Relaxed structures: P-31m CaSb2O6(10-12) on Pnna GeAsSe(001)

1 cell of CaSb2O6(10-12) on 1 of GeAsSe(001), with [1-210] along [100]; the film is strained by −1.8% and −3.1% in the plane and +2.9% along its normal. The learned potential PET-MAD placed the film on the substrate, for up to three pairs of terminations. DFT then relaxed up to 6 Å on each side of the interface, with the rest of the substrate held and the rest of the film rigid, and the same atoms of each slab alone.

The interface (16 As, 9 Ca, 16 Ge, 54 O, 18 Sb and 16 Se atoms), relaxed in r2SCAN+rVV10:
129
Lattice="5.0911 0 0 0 10.1889 0 0 0 57.6" pbc="T T F"
Se 4.739 1.583 7.259
Se 2.9 8.609 7.257
As 2.148 4.232 7.535
As 0.402 5.965 7.534
Ge 3.823 0 8.742
Ge 1.03 2.556 8.933
Ge 1.521 7.64 8.935
Ge 3.821 5.096 9.138
As 2.145 0.879 10.334
As 0.406 9.315 10.339
Se 4.718 3.491 10.613
Se 2.925 6.698 10.613
Se 2.181 3.502 13.236
Se 0.365 6.687 13.236
As 4.691 0.873 13.471
As 2.945 9.316 13.471
Ge 1.273 5.094 14.722
Ge 3.595 2.547 14.898
Ge 4.041 7.642 14.898
Ge 1.273 0 15.073
As 4.691 4.222 16.324
As 2.945 5.967 16.324
Se 2.181 1.592 16.559
Se 0.365 8.597 16.559
Se 4.726 1.592 19.158
Se 2.91 8.597 19.158
As 2.146 4.222 19.393
As 0.4 5.967 19.393
Ge 3.818 0 20.644
Ge 1.05 2.547 20.819
Ge 1.496 7.642 20.819
Ge 3.818 5.094 20.995
As 2.146 0.873 22.246
As 0.4 9.316 22.246
Se 4.726 3.502 22.481
Se 2.91 6.687 22.481
Se 2.196 3.456 25.116
Se 0.384 6.721 25.102
As 2.965 9.359 25.325
As 4.707 0.91 25.366
Ge 1.191 5.036 26.54
Ge 3.597 2.543 26.829
Ge 4.069 7.714 26.751
Ge 1.287 10.182 26.943
As 2.962 5.94 27.995
As 4.705 4.224 28.254
Se 2.135 1.594 28.456
Se 0.342 8.642 28.459
O 2.185 4.382 30.243
O 3.289 7.92 30.435
Sb 2.44 6.294 30.78
O 4.359 2.71 31.081
Ca 2.787 9.819 31.426
O 0.781 6.716 31.457
O 1.84 1.744 31.661
Sb 2.784 3.504 31.917
O 3.389 5.385 32.263
O 4.688 0.252 32.508
Sb 0.215 2.148 32.708
O 1.155 3.856 32.983
O 1.874 9.034 33.391
Ca 0.2 5.912 33.498
O 3.679 2.831 33.595
O 4.39 8.014 33.964
Sb 0.241 9.73 34.252
O 0.907 1.387 34.424
O 2.097 6.547 34.814
Sb 2.782 8.384 35.037
O 3.707 10.12 35.294
O 4.425 5.092 35.625
Ca 2.796 2.011 35.717
O 1.153 9.083 35.896
O 1.872 4.047 36.214
Sb 2.803 5.774 36.498
O 3.483 7.619 36.717
O 4.661 2.605 37.045
Sb 0.251 4.45 37.263
O 1.181 6.174 37.548
O 1.888 1.184 37.868
Ca 0.255 8.248 38.007
O 3.712 5.124 38.143
O 4.418 0.131 38.465
Sb 0.257 1.857 38.749
O 0.938 3.702 38.967
O 2.115 8.877 39.296
Sb 2.796 0.533 39.513
O 3.727 2.258 39.799
O 4.433 7.456 40.118
Ca 2.801 4.331 40.258
O 1.166 1.207 40.394
O 1.872 6.403 40.715
Sb 2.803 8.129 40.999
O 3.483 9.975 41.218
O 4.661 4.96 41.546
Sb 0.251 6.806 41.764
O 1.181 8.53 42.05
O 1.888 3.539 42.369
Ca 0.255 0.415 42.508
O 3.712 7.479 42.644
O 4.418 2.486 42.966
Sb 0.257 4.213 43.25
O 0.938 6.058 43.469
O 2.115 1.044 43.797
Sb 2.796 2.889 44.015
O 3.727 4.614 44.3
O 4.433 9.812 44.62
Ca 2.778 6.636 44.847
O 1.178 3.589 44.888
O 1.868 8.729 45.236
Sb 2.795 0.284 45.483
O 3.484 2.126 45.708
O 4.661 7.282 46.158
Sb 0.244 9.133 46.282
O 1.188 0.67 46.554
Ca 0.297 2.826 46.949
O 1.902 5.871 47.015
O 3.683 9.805 47.129
O 4.415 4.83 47.641
Sb 0.268 6.548 47.902
O 0.882 8.458 48.057
O 2.163 3.311 48.21
Sb 2.784 5.175 48.721
O 4.773 1.816 48.855
O 3.732 6.948 48.973
Ca 2.804 9.099 49.104
O 1.209 5.974 49.534
Sb 3.163 2.332 49.586
O 2.379 0.798 50.27
O 3.355 4.123 50.336

The strained slab of P-31m CaSb2O6(10-12) alone (9 Ca, 54 O and 18 Sb atoms), relaxed in r2SCAN+rVV10:
81
Lattice="5.0911 0 0 0 10.1889 0 0 0 33.6" pbc="T T F"
O 2.248 4.539 6.729
O 3.21 7.857 6.784
O 4.376 2.7 7.534
Sb 2.433 6.328 7.474
Ca 2.779 9.758 7.933
O 1.854 1.73 8.085
O 0.825 6.838 8.202
Sb 2.807 3.494 8.351
O 3.422 5.356 8.862
O 4.707 0.216 8.991
Sb 0.23 2.126 9.156
O 1.172 3.838 9.42
O 1.911 9.046 9.925
O 3.689 2.798 10.046
Ca 0.207 5.851 10.116
O 4.404 8.003 10.506
Sb 0.257 9.727 10.758
O 0.926 1.389 10.89
O 2.109 6.549 11.365
Sb 2.8 8.39 11.581
O 3.732 10.128 11.815
Ca 2.815 2.021 12.211
O 4.423 5.07 12.175
O 1.165 9.095 12.419
O 1.878 4.045 12.762
Sb 2.809 5.771 13.046
O 3.489 7.616 13.264
O 4.667 2.602 13.593
Sb 0.257 4.447 13.81
O 1.187 6.172 14.096
O 1.894 1.181 14.415
Ca 0.261 8.245 14.555
O 3.718 5.121 14.691
O 4.424 0.128 15.012
Sb 0.263 1.854 15.296
O 0.944 3.7 15.515
O 2.121 8.874 15.843
Sb 2.802 0.531 16.061
O 3.733 2.255 16.346
O 4.439 7.453 16.666
Ca 2.807 4.329 16.805
O 1.172 1.205 16.941
O 1.878 6.4 17.263
Sb 2.809 8.127 17.547
O 3.489 9.972 17.766
O 4.667 4.958 18.094
Sb 0.257 6.803 18.312
O 1.187 8.527 18.597
O 1.894 3.537 18.917
Ca 0.261 0.412 19.056
O 3.718 7.477 19.192
O 4.424 2.484 19.514
Sb 0.263 4.21 19.798
O 0.944 6.055 20.017
O 2.121 1.041 20.345
Sb 2.802 2.886 20.563
O 3.733 4.611 20.848
O 4.439 9.809 21.168
O 1.184 3.586 21.436
Ca 2.784 6.633 21.395
O 1.874 8.727 21.783
Sb 2.801 0.281 22.031
O 3.49 2.123 22.256
O 4.667 7.28 22.706
Sb 0.251 9.13 22.83
O 1.194 0.667 23.102
Ca 0.303 2.824 23.497
O 1.908 5.868 23.563
O 3.689 9.802 23.676
O 4.421 4.828 24.189
Sb 0.274 6.546 24.45
O 0.888 8.456 24.604
O 2.169 3.309 24.758
Sb 2.79 5.172 25.268
O 4.779 1.813 25.402
O 3.738 6.946 25.521
Ca 2.81 9.096 25.651
Sb 3.169 2.33 26.134
O 1.215 5.971 26.081
O 2.385 0.795 26.818
O 3.361 4.121 26.884
